Relaxed structures from a DFT study of these cases, among others:
- the reaction Sn(acac)* + F* + Hacac(g) → Sn(acac)2* + HF(g) at a top Sn atom (originally bonded to 6 F) on SnF4(001)
- the reaction Sn(acac)2* + 2 F* → Sn vacancy + SnF2(acac)2(g) at a top Sn atom (originally bonded to 6 F) on SnF4(001)
- the reaction Sn* + 4 F* → Sn vacancy + SnF4(g) at a top Sn atom (originally bonded to 6 F) on SnF4(001)
- the reaction Sn* + 4 F* + 2 Hacac(g) → Sn vacancy + SnF2(acac)2(g) + 2 HF(g) at a top Sn atom (originally bonded to 6 F) on SnF4(001)
- the etch reaction SnF4(s) + 2 Hacac(g) → SnF2(acac)2(g) + 2 HF(g) of bulk SnF4 (I4/mmm)
- the reaction Sn(acac)* + F* + Sn(acac)2(g) → Sn(acac)2* + SnF(acac)(g) at a top Sn atom (originally bonded to 6 F) on SnF4(001)
- the reaction Sn* + 4 F* + 2 Sn(acac)2(g) → Sn vacancy + SnF2(acac)2(g) + 2 SnF(acac)(g) at a top Sn atom (originally bonded to 6 F) on SnF4(001)
- a top Sn atom (originally bonded to 6 F) carrying 1 acac (the surface has 1 F fewer) on SnF4(001)

They can include metastable forms and reference structures, such as a clean host or a free molecule. Learned potentials proposed many of the starting structures, and made any amorphous part.

A slab (C10F118H14O4Sn30), relaxed in r2SCAN+rVV10 with the first 40 atoms held:
176
Lattice="12.8433 0 0 0.0001 12.8432 0 0 0 30" pbc="T T F"
F 6.421 -0.001 6
F 2.568 1.284 6
F 11.558 2.568 6
F 7.705 3.852 6
F 3.853 5.136 6
F 0 6.421 6
F 8.99 7.705 6
F 5.137 8.99 6
F 1.284 10.274 6
F 10.274 11.558 6
Sn 6.421 -0.001 7.871
F 4.495 0.642 7.851
F 10.916 0.641 7.852
Sn 2.568 1.284 7.872
F 0.641 1.926 7.852
F 7.064 1.926 7.851
Sn 11.558 2.568 7.872
F 3.21 3.21 7.852
F 9.632 3.211 7.852
Sn 7.705 3.852 7.872
F 5.779 4.495 7.852
F 12.201 4.494 7.852
Sn 3.852 5.137 7.872
F 1.926 5.779 7.852
F 8.348 5.779 7.852
Sn -0.001 6.421 7.871
F 4.495 7.063 7.851
F 10.916 7.063 7.852
Sn 8.99 7.705 7.872
F 0.642 8.347 7.852
F 7.063 8.348 7.852
Sn 5.137 8.989 7.872
F 3.21 9.632 7.852
F 9.633 9.632 7.852
Sn 1.284 10.274 7.872
F 5.779 10.916 7.852
F 12.201 10.916 7.852
Sn 10.274 11.558 7.872
F 1.927 12.2 7.852
F 8.348 12.2 7.852
F 0 0 9.808
F 6.421 0 9.759
F 2.578 1.283 9.762
F 8.98 1.279 9.813
F 5.145 2.562 9.814
F 11.556 2.566 9.761
F 7.704 3.843 9.762
F 1.283 3.853 9.811
F 3.857 5.137 9.761
F 10.27 5.137 9.819
F -0.001 6.421 9.761
F 6.421 6.421 9.826
F 2.572 7.705 9.819
F 8.986 7.705 9.761
F 5.138 8.999 9.762
F 11.56 8.989 9.811
F 1.286 10.276 9.761
F 7.697 10.28 9.814
F 3.863 11.563 9.813
F 10.264 11.559 9.762
Sn -0.001 -0.001 11.698
F 4.549 0.626 11.733
F 10.916 0.632 11.688
Sn 8.994 1.284 11.702
F 0.65 1.925 11.698
F 7.05 1.88 11.744
Sn 5.136 2.574 11.703
F 3.214 3.223 11.689
F 9.63 3.209 11.699
Sn 1.284 3.854 11.701
F 5.796 4.492 11.703
F 12.202 4.494 11.7
Sn 10.274 5.136 11.709
F 1.93 5.781 11.702
F 8.343 5.761 11.715
Sn 6.421 6.421 11.717
F 4.5 7.081 11.715
F 10.912 7.062 11.702
Sn 2.568 7.707 11.709
F 0.64 8.348 11.7
F 7.046 8.35 11.703
Sn 11.558 8.989 11.701
F 3.212 9.633 11.699
F 9.628 9.619 11.689
Sn 7.706 10.268 11.703
F 12.192 10.918 11.698
F 5.792 10.962 11.743
Sn 3.848 11.558 11.702
F 1.926 12.21 11.688
F 8.293 12.216 11.734
F 0 0 13.587
F 2.633 1.307 13.615
F 9.015 1.271 13.587
F 11.591 2.549 13.634
F 5.134 2.587 13.589
F 1.298 3.867 13.589
F 10.289 5.121 13.597
F 3.891 5.188 13.646
F -0.001 6.421 13.649
F 6.421 6.421 13.606
F 2.554 7.721 13.597
F 8.952 7.654 13.645
F 11.544 8.975 13.589
F 1.252 10.293 13.635
F 7.708 10.254 13.588
F 10.209 11.535 13.615
F 3.828 11.571 13.588
F 7.719 3.762 13.698
F 5.123 9.081 13.698
F 4.666 0.61 15.473
Sn 2.774 1.283 15.5
F 7.021 1.731 15.519
F 0.757 1.91 15.529
Sn 11.649 2.499 15.52
Sn 3.921 5.234 15.533
Sn -0.001 6.421 15.536
Sn 8.921 7.608 15.532
Sn 1.193 10.343 15.521
F 12.085 10.932 15.528
F 5.821 11.112 15.52
Sn 10.067 11.559 15.5
F 8.175 12.232 15.471
F 10.903 0.602 15.565
F 9.689 3.132 15.62
F 3.277 3.274 15.58
Sn 7.696 3.633 15.584
F 5.813 4.472 15.616
F 12.227 4.468 15.581
F 8.327 5.661 15.575
F 1.95 5.809 15.574
F 10.892 7.033 15.574
F 4.515 7.181 15.576
F 0.616 8.374 15.581
F 7.029 8.37 15.615
Sn 5.146 9.209 15.585
F 9.565 9.568 15.58
F 3.154 9.71 15.622
F 1.939 12.24 15.566
Sn 6.422 12.842 16.769
F 2.648 1.319 17.381
F 11.689 2.487 17.404
F 3.89 5.241 17.417
F -0.001 6.421 17.414
F 8.952 7.601 17.417
F 1.152 10.355 17.405
F 10.194 11.524 17.381
F 7.75 3.803 17.46
F 5.093 9.039 17.46
O 8.108 0.854 17.689
O 5.634 1.711 17.698
O 7.214 11.13 17.695
O 4.739 11.986 17.693
C 8.484 0.583 18.892
C 5.159 1.73 18.896
C 7.682 11.114 18.896
C 4.355 12.262 18.892
H 10.265 1.708 18.974
H 4.394 3.689 19.007
H 8.41 9.138 18.994
H 2.549 11.18 18.985
H 8.834 2.6 19.433
H 6.096 3.566 19.39
H 6.723 9.3 19.423
H 3.964 10.242 19.401
C 4.643 0.613 19.549
C 9.326 1.631 19.528
C 5.132 3.075 19.531
C 7.701 9.771 19.535
C 3.499 11.222 19.524
C 8.195 12.232 19.549
H 4.277 0.739 20.557
H 9.54 1.405 20.57
H 4.87 3.022 20.585
H 7.991 9.822 20.582
H 3.308 11.434 20.573
H 8.554 12.109 20.56

A slab (C10F118H14O4Sn30), relaxed in r2SCAN+rVV10 with the first 40 atoms held:
176
Lattice="12.8433 0 0 0.0001 12.8432 0 0 0 30" pbc="T T F"
F 6.421 -0.001 6
F 2.568 1.284 6
F 11.558 2.568 6
F 7.705 3.852 6
F 3.853 5.136 6
F 0 6.421 6
F 8.99 7.705 6
F 5.137 8.99 6
F 1.284 10.274 6
F 10.274 11.558 6
Sn 6.421 -0.001 7.871
F 4.495 0.642 7.851
F 10.916 0.641 7.852
Sn 2.568 1.284 7.872
F 0.641 1.926 7.852
F 7.064 1.926 7.851
Sn 11.558 2.568 7.872
F 3.21 3.21 7.852
F 9.632 3.211 7.852
Sn 7.705 3.852 7.872
F 5.779 4.495 7.852
F 12.201 4.494 7.852
Sn 3.852 5.137 7.872
F 1.926 5.779 7.852
F 8.348 5.779 7.852
Sn -0.001 6.421 7.871
F 4.495 7.063 7.851
F 10.916 7.063 7.852
Sn 8.99 7.705 7.872
F 0.642 8.347 7.852
F 7.063 8.348 7.852
Sn 5.137 8.989 7.872
F 3.21 9.632 7.852
F 9.633 9.632 7.852
Sn 1.284 10.274 7.872
F 5.779 10.916 7.852
F 12.201 10.916 7.852
Sn 10.274 11.558 7.872
F 1.927 12.2 7.852
F 8.348 12.2 7.852
F -0.001 -0.001 9.807
F 6.421 -0.001 9.759
F 2.578 1.283 9.762
F 8.98 1.279 9.812
F 5.145 2.562 9.813
F 11.556 2.566 9.761
F 7.704 3.843 9.762
F 1.282 3.853 9.811
F 3.856 5.137 9.761
F 10.27 5.137 9.819
F -0.001 6.421 9.761
F 6.421 6.421 9.826
F 2.572 7.704 9.818
F 8.985 7.705 9.761
F 5.138 8.999 9.762
F 11.56 8.989 9.81
F 1.286 10.276 9.761
F 7.697 10.28 9.813
F 3.862 11.563 9.813
F 10.264 11.559 9.762
Sn -0.001 -0.001 11.698
F 4.548 0.626 11.733
F 10.916 0.632 11.687
Sn 8.994 1.284 11.701
F 0.65 1.924 11.699
F 7.049 1.88 11.743
Sn 5.135 2.574 11.702
F 3.214 3.223 11.689
F 9.63 3.209 11.699
Sn 1.284 3.853 11.702
F 5.795 4.492 11.703
F 12.201 4.493 11.7
Sn 10.273 5.135 11.709
F 1.93 5.78 11.703
F 8.342 5.761 11.715
Sn 6.421 6.421 11.717
F 4.499 7.081 11.715
F 10.912 7.061 11.703
Sn 2.568 7.706 11.709
F 0.64 8.348 11.7
F 7.046 8.35 11.703
Sn 11.558 8.988 11.7
F 3.212 9.632 11.699
F 9.627 9.618 11.688
Sn 7.706 10.268 11.702
F 12.192 10.917 11.698
F 5.792 10.961 11.743
Sn 3.847 11.558 11.702
F 1.926 12.21 11.688
F 8.292 12.215 11.732
F -0.001 -0.001 13.586
F 2.631 1.307 13.616
F 9.014 1.27 13.586
F 11.591 2.549 13.635
F 5.133 2.588 13.588
F 1.298 3.867 13.59
F 10.288 5.121 13.597
F 3.89 5.188 13.647
F -0.001 6.419 13.65
F 6.42 6.421 13.605
F 2.553 7.721 13.597
F 8.951 7.654 13.645
F 11.544 8.974 13.589
F 1.252 10.293 13.633
F 7.707 10.254 13.587
F 10.209 11.534 13.612
F 3.828 11.571 13.587
F 7.717 3.762 13.696
F 5.123 9.079 13.696
F 4.665 0.612 15.471
Sn 2.773 1.283 15.5
F 7.02 1.73 15.516
F 0.755 1.909 15.533
Sn 11.647 2.498 15.522
Sn 3.92 5.233 15.534
Sn 12.842 6.42 15.536
Sn 8.92 7.608 15.532
Sn 1.192 10.342 15.519
F 12.085 10.931 15.526
F 5.82 11.111 15.519
Sn 10.067 11.558 15.496
F 8.175 12.229 15.47
F 10.901 0.6 15.563
F 9.687 3.132 15.618
F 3.276 3.273 15.58
Sn 7.694 3.632 15.582
F 5.812 4.471 15.617
F 12.226 4.467 15.585
F 8.326 5.661 15.575
F 1.949 5.809 15.576
F 10.891 7.032 15.574
F 4.514 7.18 15.577
F 0.615 8.373 15.579
F 7.029 8.37 15.615
Sn 5.146 9.208 15.582
F 9.565 9.567 15.577
F 3.153 9.709 15.62
F 1.939 12.24 15.567
Sn 6.42 -0.001 16.767
F 2.649 1.318 17.382
F 11.681 2.483 17.405
F 3.889 5.239 17.418
F 12.842 6.423 17.414
F 8.952 7.604 17.416
F 1.151 10.354 17.403
F 10.194 11.522 17.378
F 7.751 3.802 17.458
F 5.091 9.041 17.458
O 8.112 0.856 17.683
O 5.635 1.711 17.697
O 7.206 11.134 17.7
O 4.732 11.989 17.686
C 8.504 0.581 18.878
C 5.163 1.726 18.897
C 7.682 11.12 18.899
C 4.354 12.26 18.887
H 4.403 3.688 19.011
H 8.422 9.15 19.006
H 2.532 11.209 19
H 10.394 1.486 19.067
H 9.053 2.603 19.237
H 6.104 3.556 19.401
H 6.728 9.3 19.414
H 3.938 10.237 19.366
C 4.647 0.608 19.548
C 9.394 1.601 19.497
C 5.137 3.069 19.535
C 7.702 9.777 19.538
C 3.495 11.222 19.518
C 8.205 12.237 19.545
H 4.285 0.731 20.558
H 9.46 1.473 20.575
H 4.871 3.013 20.588
H 7.979 9.83 20.588
H 3.329 11.418 20.575
H 8.576 12.113 20.552

A molecule (C10F2H14O4Sn), relaxed in r2SCAN+rVV10:
31
C10F2H14O4Sn
Sn 0.026 0.012 -0.029
F 1.27 0.472 -1.432
F -1.218 -0.45 1.375
O -1.055 1.737 -0.408
C -0.918 2.847 0.213
C -1.877 3.911 -0.218
C 0.018 3.121 1.214
C 0.989 2.251 1.717
C 1.925 2.721 2.784
O 1.18 1.04 1.349
H -1.722 4.85 0.306
H -2.896 3.558 -0.044
H -1.774 4.066 -1.293
H -0.005 4.115 1.637
H 1.821 2.072 3.656
H 1.746 3.754 3.073
H 2.951 2.611 2.428
O -1.134 -1.019 -1.4
C -0.984 -2.248 -1.723
C -1.949 -2.731 -2.759
C -0.031 -3.127 -1.2
C 0.932 -2.841 -0.228
C 1.875 -3.913 0.22
O 1.106 -1.714 0.353
H -2.965 -2.57 -2.397
H -1.833 -2.125 -3.659
H -1.808 -3.781 -3.003
H -0.041 -4.135 -1.586
H 1.705 -4.858 -0.289
H 2.898 -3.578 0.044
H 1.767 -4.05 1.298
